Relaxed structures: amorphous Al50Si50 oxynitride with 35% N

A learned potential made each cell by melting and quenching, and DFT then relaxed it at 0 K.

A cell of the glass, with its volume free (Al21N21O40Si20), relaxed in r2SCAN+rVV10:
102
Lattice="10.532 0 0 0 10.532 0 0 0 10.532" pbc="T T T"
Al 2.758 2.324 0.062
O 1.441 6.585 0.127
O 8.979 1.62 0.239
O 3.395 4.075 0.372
O 6.365 1.04 0.547
Si 0.04 1.672 0.729
O 10.123 8.403 0.697
O 5.476 8.674 0.718
Al 7.205 8.282 0.991
N 2.399 8.86 1.028
O 7.011 3.853 1.173
Al 8.142 5.179 1.186
Si 1.071 7.793 1.159
O 2.864 1.21 1.445
Al 4.008 7.664 1.422
N 0.298 0.211 1.745
Si 2.003 10.294 1.799
Si 3.895 4.634 1.898
N 4.855 6.012 1.922
Si 6.373 0.525 2.041
N 0.498 2.71 2.026
O 9.702 5.191 2.018
N 7.757 6.834 1.977
N 7.517 9.754 2.188
Al 0.697 4.413 2.484
O 2.414 5.125 2.536
O 4.926 0.197 2.572
N 4.618 3.207 2.564
Si 6.317 3.402 2.559
N 0.59 7.455 2.746
Al 9.423 9.959 2.716
O 7.001 1.868 2.922
Al 9.424 6.784 2.924
Al 6.297 6.257 3.046
Al 3.829 1.484 3.097
O 3.448 7.85 3.144
Al 0.613 1.426 3.43
N 2.251 10.41 3.502
N 7.019 4.545 3.63
Al 1.972 6.629 3.674
Si 7.04 9.116 3.831
O 9.434 0.823 3.896
O 6.263 7.738 4.041
O 0.731 5.157 4.149
O 8.703 8.829 4.069
Si 2.879 9 4.218
Al 7.807 1.224 4.483
N 6.525 10.466 4.679
O 1.394 2.238 4.763
O 9.248 6.637 4.873
N 4.049 1.566 4.982
Si 7.49 4.082 5.17
N 2.177 7.742 5.19
Si 10.285 5.461 5.39
O 4.093 9.378 5.368
Si 5.048 0.296 5.539
O 9.22 4.208 5.513
O 7.656 2.509 5.614
Si 2.653 2.168 5.81
Al 8.793 8.202 5.8
O 6.406 4.787 6.069
O 2.78 3.803 6.281
O 10.331 8.815 6.411
Al 3.586 7.932 6.503
O 4.816 6.759 6.607
N 0.708 5.834 6.693
Al 1.098 7.697 6.745
N 7.92 9.398 6.853
Al 9.37 3.01 6.981
N 5.374 0.391 7.193
Si 5.994 5.884 7.18
N 2.349 1.318 7.301
N 9.974 1.368 7.346
Si 1.742 4.608 7.251
O 7.422 6.688 7.367
Al 9.526 10.161 7.407
O 0.623 3.472 7.711
Si 6.643 9.929 7.804
O 8.379 4.101 7.87
N 2.435 8.011 7.89
Si 0.908 1.788 8.146
Al 3.911 0.879 8.253
O 2.695 5.126 8.527
N 5.7 4.926 8.595
O 5.823 8.683 8.565
O 9.944 7.241 8.74
Al 8.296 6.706 8.837
O 7.493 0.202 8.978
Si 7.206 4.19 8.957
O 10.112 9.869 9.04
O 3.928 2.414 9.22
Al 4.137 4.189 9.207
O 6.937 2.686 9.347
Al 2.457 6.867 9.25
O 3.946 10.213 9.543
Si 9.67 8.526 9.699
Si 4.703 8.822 9.724
N 1.097 1.868 9.888
O 8.007 5.338 9.936
O 8.024 8.164 9.943
Si 7.549 1.394 10.04
O 3.979 7.353 10.034

A cell of the glass, with its volume free (Al20N22O39Si21), relaxed in r2SCAN+rVV10:
102
Lattice="10.5881 0 0 0 10.5881 0 0 0 10.5881" pbc="T T T"
N 4.776 3.702 0.233
O 1.84 9.094 0.244
Al 6.623 10.376 0.193
O 7.146 8.664 0.322
N 10.501 2.195 0.391
O 5.396 1.223 0.453
O 2.758 5.905 0.462
O 8.349 0.347 0.673
Al 8.868 8.398 0.74
Si 8.898 1.938 0.796
Si 6.042 2.7 0.813
Al 1.129 5.255 0.885
N 2.546 1.064 1.035
Al 6.483 7.226 1.13
Al 3.652 4.69 1.475
O 8.227 6.864 1.474
Si 2.481 10.049 1.458
O 4.043 9.533 1.6
Al 1.301 2.172 1.698
O 0.095 6.381 1.664
N 1.995 3.983 1.993
O 8.834 4.519 2.094
O 6.345 3.166 2.327
O 9.487 9.165 2.252
O 6.538 10.333 2.274
Si 9.307 6.052 2.457
Al 8.259 0.09 2.587
N 8.665 1.994 2.572
O 4.616 5.427 2.656
N 5.767 7.827 2.652
Si 5.226 9.409 2.714
Si 7.839 3.495 2.916
N 1.612 9.727 2.911
N 0.911 2.17 3.491
Si 0.043 9.503 3.48
Si 4.847 6.739 3.574
Si 1.811 3.577 3.707
Al 9.892 1.861 4.11
N 9.383 6.391 4.101
O 4.657 9.99 4.13
N 9.38 0.026 4.163
O 3.35 3.229 4.247
N 3.481 7.507 4.266
N 7.816 4.106 4.439
Al 2.492 9.018 4.44
O 1.129 4.666 4.719
N 5.721 6.28 5.016
N 0.532 8.651 4.979
Si 6.616 4.895 5.335
Al 9.364 4.88 5.335
Si 9.939 7.393 5.356
O 7.133 10.37 5.596
O 9.757 2.827 5.692
Si 3.963 3.723 5.661
Al 5.473 9.954 5.657
Si 8.685 10.057 5.694
O 5.571 3.7 5.796
Al 4.163 6.921 5.876
O 3.441 5.234 5.951
O 8.798 8.443 5.958
Al 1.679 5.735 6.095
N 2.475 10.17 6.182
O 7.794 5.298 6.533
N 10.457 6.188 6.475
Al 0.686 9.86 6.582
O 4.971 0.706 6.684
O 4.822 8.62 6.722
N 9.738 0.309 6.795
O 2.576 7.245 6.809
N 3.227 2.886 6.949
Al 3.218 1.081 6.952
Si 9.634 1.981 7.12
Al 2.963 8.81 7.48
O 8.266 2.515 7.81
O 1.575 4.889 7.75
Si 7.589 5.892 8.084
O 6.644 7.165 8.118
O 0.159 2.479 8.187
Si 2.779 3.888 8.232
O 1.254 9.294 8.225
Si 5.346 0.744 8.303
Al 0.103 5.825 8.407
Al 5.597 8.458 8.425
O 5.839 2.24 8.579
O 3.721 0.782 8.76
N 6.676 4.627 8.817
O 3.908 5.178 8.758
O 9.005 6.042 8.787
Si 7.219 3.022 8.9
O 3.865 8.127 8.962
N 6.175 10.091 8.977
O 1.235 7.033 9.296
Al 3.024 6.679 9.512
N 2.332 3.009 9.595
Si 0.629 3 9.671
Si 5.302 4.948 9.742
Si 0.843 8.617 9.674
O 0.299 4.627 9.948
O 9.892 8.689 10
Al 3.555 1.786 10.335
N 7.589 2.732 10.559
O 5.487 6.33 10.567

A cell of the glass, with its volume free (Al21N21O40Si20), relaxed in r2SCAN+rVV10:
102
Lattice="10.4612 0 0 0 10.4612 0 0 0 10.4612" pbc="T T T"
O 4.014 6.995 0.089
O 10.258 3.993 0.333
N 5.489 4.714 0.644
N 2.023 0.286 0.66
O 4.48 9.56 0.712
Al 1.409 1.955 0.817
Al 2.286 7.31 0.883
O 7.656 3.146 1.019
Si 9.74 5.783 0.972
N 1.177 5.861 1.035
Si 5.998 10.228 0.958
O 2.178 3.499 1.319
O 6.912 8.99 1.48
O 9.445 7.311 1.593
Al 9.211 3.24 1.813
O 5.996 1.047 1.898
N 10.373 1.854 1.898
Al 3.149 10.103 1.85
Si 5.295 5.168 2.246
Al 6.609 2.611 2.374
Al 2.181 4.875 2.401
O 9.372 4.951 2.396
N 2.487 8.423 2.42
O 6.238 6.532 2.474
O 9.949 9.607 2.458
N 3.738 5.759 2.656
Si 6.579 8.074 2.845
Si 9.887 0.68 2.886
Si 9.38 8.153 2.965
O 5.757 3.905 3.124
O 3.542 0.683 3.176
Al 3.962 7.439 3.336
O 8.13 2.604 3.362
N 5.24 8.694 3.664
O 1.127 4.633 3.825
N 7.958 8.146 3.847
Al 10.064 5.554 3.908
Si 1.649 8.343 3.899
N 0.12 7.414 4.078
N 9.525 0.849 4.518
O 6.694 0.928 4.634
Si 3.32 1.321 4.617
O 2.779 7.398 4.686
Si 8.058 1.775 4.804
N 1.744 1.82 4.905
O 4.241 2.631 4.948
Al 5.601 10.034 4.883
O 8.816 5.255 5.024
N 1.103 9.505 5.06
Al 1.434 3.609 5.254
Si 0.558 0.676 5.398
O 3.969 0.133 5.656
Al 7.639 8.08 5.693
Si 0.22 8.162 5.85
O 2.821 4.649 5.854
N 8.138 2.748 6.224
Si 4.138 3.662 6.182
Al 2.714 6.465 6.199
O 6.468 9.296 6.222
O 0.133 3.901 6.3
Si 9.01 4.273 6.275
O 5.448 4.525 6.438
O 9.222 8.606 6.409
O 6.975 6.725 6.569
N 1.165 7.187 6.822
O 0.212 0.985 6.89
O 4.238 6.748 6.914
Si 5.651 6.005 7.171
O 3.563 2.79 7.446
Al 3.853 0.039 7.471
O 5.403 0.912 7.728
O 8.698 5.07 7.675
O 8.007 0.454 7.876
Si 8.053 2.122 7.854
Al 6.437 9.784 7.97
O 4.694 9.12 8.284
O 2.419 0.147 8.417
Al 0.393 1.526 8.506
Al 9.105 9.356 8.512
O 9.452 2.671 8.591
Al 0.827 7.101 8.614
O 7.466 8.543 8.704
N 5.976 5.873 8.833
Al 7.927 6.749 8.796
O 9.645 7.625 8.832
N 6.873 2.863 8.867
Si 3.209 3.043 9.037
O 0.728 5.329 8.994
Al 9.607 4.438 9.088
Si 5.74 1.69 9.152
N 10.387 10.37 9.313
N 1.581 2.698 9.465
N 3.221 4.689 9.494
N 1.991 8.268 9.735
Al 3.905 8.543 9.694
Si 1.495 9.956 9.722
O 4.336 2.129 9.818
O 6.341 0.305 9.908
Si 4.662 5.56 9.933
Al 7.022 4.282 10.209
N 8.493 5.564 10.189
Si 1.54 4.451 10.279

A cell of the glass, with its volume free (Al21N21O40Si20), relaxed in r2SCAN+rVV10:
102
Lattice="10.6409 0 0 0 10.6409 0 0 0 10.6409" pbc="T T T"
O 3.373 4.051 0.025
Al 1.03 0.405 0.354
O 8.652 3.548 0.441
Si 4.693 5.124 0.383
Al 3.25 2.019 0.455
Si 2.33 5.255 0.517
O 1.387 2.14 0.557
Al 10.626 3.291 0.587
N 8.043 8.504 0.72
O 2.698 0.064 0.846
Al 7.597 4.929 0.912
N 1.574 8.26 0.93
Si 3.097 9.115 0.918
Si 8.625 10.125 0.882
O 0.922 4.732 0.95
N 5.898 4.337 1.165
N 3.576 6.059 1.349
Al 8.082 2.048 1.426
N 10.365 10.241 1.453
O 4.446 2.144 1.694
O 5.813 7.237 1.916
O 9.886 2.363 2.114
Si 7.355 7.682 2.11
N 8.056 0.37 2.235
N 8.166 6.162 2.158
Si 5.415 3.229 2.407
Al 0.585 8.802 2.357
N 3.801 8.791 2.442
Si 4.286 7.14 2.49
N 6.989 2.748 2.842
Al 9.91 0.674 3.035
O 10.099 4.644 2.979
Si 9.272 5.966 3.361
O 10.111 7.519 3.518
N 7.582 8.487 3.612
O 1.537 9.563 3.583
Si 10.148 3.191 3.729
Al 7.453 10.309 3.746
Si 3.159 9.677 3.815
N 4.643 3.614 3.906
O 4.029 6.38 3.889
O 3.623 0.579 4.011
O 0.603 1.858 3.963
O 8.93 2.243 4.375
Si 9.063 8.549 4.448
Si 7.295 2.35 4.456
N 9.441 10.2 4.508
Si 4.64 5.133 4.743
Al 4.056 2.057 4.759
N 6.676 0.788 5.002
O 8.867 5.668 4.978
O 6.109 5.654 5.122
O 3.7 8.883 5.085
N 0.11 3.875 5.297
O 2.489 2.727 5.411
Si 0.905 2.4 5.541
O 7.092 3.284 5.793
O 8.945 8.075 6.008
O 3.692 4.925 6.103
Si 10.039 5.134 6.147
Al 9.954 0.051 6.282
Al 7.268 5.126 6.267
Si 6.811 0.125 6.584
N 4.499 2.381 6.724
Si 3.222 3.521 6.742
Al 4.27 8.863 6.663
O 6.165 9.214 6.653
N 0.405 1.445 6.79
O 0.244 6.34 6.765
O 0.459 9.417 6.765
Al 7.684 8.313 7.247
O 8.886 4.729 7.267
N 8.374 10.606 7.33
Al 6.266 2.77 7.352
Al 10.434 7.9 7.412
O 6.907 6.743 7.482
O 3.351 10.246 7.52
O 3.882 7.534 7.595
O 6.265 4.474 7.781
O 2.101 3.41 7.876
N 6.166 0.912 7.986
Al 1.631 9.944 7.999
Al 4.289 1.046 8.064
Al 0.891 2.208 8.422
O 7.867 2.593 8.462
O 8.953 8.087 8.491
Si 7.815 0.943 8.749
Si 6.458 5.777 8.756
O 1.101 8.36 8.788
Al 8.812 4.013 9.041
O 1.019 0.498 9.19
Al 3.797 7.207 9.234
O 10.422 3.254 9.367
O 3.721 1.641 9.508
N 5.098 6.031 9.668
N 7.84 5.609 9.777
O 2.192 6.305 9.807
Al 8.694 7.296 10.07
Si 1.056 7.497 10.182
O 3.846 8.643 10.221
N 8.296 0.706 10.341
O 10.302 6.789 10.372

A cell of the glass, with its volume free (Al20N22O39Si21), relaxed in r2SCAN+rVV10:
102
Lattice="10.4965 0 0 0 10.4965 0 0 0 10.4965" pbc="T T T"
N 3.099 9.47 0.091
O 0.72 10.481 0.205
Al 7.956 1.761 0.282
O 5.42 5.553 0.406
Al 3.767 4.743 0.452
N 5.958 8.648 0.627
O 0.858 4.56 0.741
N 7.272 3.472 0.8
O 0.998 7.337 0.833
N 5.168 0.747 0.869
Al 7.757 9.454 0.967
Al 2.264 8.424 1.31
Al 3.974 2.108 1.43
O 2.348 1.504 1.636
Si 1.119 0.509 1.702
O 3.581 3.821 1.938
O 8.591 8.235 1.885
N 7.691 0.687 1.951
O 8.468 5.494 2.231
Si 7.702 4.057 2.346
O 3.662 7.77 2.284
Si 5.99 0.626 2.373
O 10.245 1.005 2.351
Al 5.434 8.197 2.395
O 1.548 9.595 2.559
Si 8.338 6.986 2.854
O 8.636 2.941 3.011
Si 8.86 1.333 3.111
O 2.119 5.745 3.061
O 6.663 7.067 3.169
N 5.097 1.741 3.272
Al 2.413 4.057 3.295
O 6.367 4.327 3.319
N 5.792 9.677 3.431
Si 3.039 6.913 3.625
N 1.146 2.96 4.028
Al 5.983 5.812 4.283
O 4.383 6.361 4.262
O 9.077 6.961 4.299
Si 1.77 9.561 4.335
Al 5.45 3.143 4.404
Al 4.659 0.304 4.512
N 2.901 0.269 4.636
O 8.65 0.891 4.62
N 2.154 7.927 4.611
Al 2.425 1.988 4.834
N 3.687 3.603 4.794
O 0.413 10.035 4.997
Al 6.633 9.292 5.131
O 9.199 4.49 5.309
Al 0.16 3.581 5.38
O 8.281 8.969 5.536
O 6.44 2.515 5.679
Si 9.06 7.574 5.835
Al 9.727 0.368 5.933
N 6.498 5.204 5.867
O 1.574 5.011 6.005
O 5.811 7.983 6.02
Al 1.575 6.912 6.08
N 5.603 10.494 6.124
Si 2.984 4.122 6.279
Si 8.079 4.872 6.391
O 2.394 2.543 6.621
N 0.043 7.695 6.612
N 10.348 2.089 6.731
Si 6.115 1.466 6.853
Al 6.281 6.609 7.02
N 8.28 6.522 7.11
O 2.756 7.049 7.299
Al 5.417 9.058 7.524
Si 1.267 2.065 7.748
O 4.838 2.061 7.712
O 8.445 4.05 7.736
N 3.819 4.605 7.681
N 9.58 10.122 7.667
N 7.477 1.249 7.854
Al 8.89 2.402 7.926
Si 10.402 8.686 7.99
O 7.082 8.954 8.209
Si 3.585 6.235 8.374
N 5.121 7.075 8.425
Si 8.05 10.229 8.392
O 1.951 0.797 8.489
Si 4.66 3.384 8.578
O 1.343 8.835 8.691
O 1.177 3.267 8.784
Si 8.904 6.467 8.822
O 4.841 10.052 8.825
O 6.136 3.982 8.902
O 9.447 7.961 9.138
O 10.308 5.602 9.325
Si 1.867 10.077 9.57
O 9.284 2.499 9.755
N 7.604 6.091 9.825
Al 0.014 3.793 9.912
N 2.801 5.936 9.911
Al 6.06 7.135 9.998
O 8.118 0.016 10.069
O 4.018 3.167 10.09
Si 6.74 4.679 10.229
Si 4.748 9.886 10.411
Si 1.177 5.988 10.489
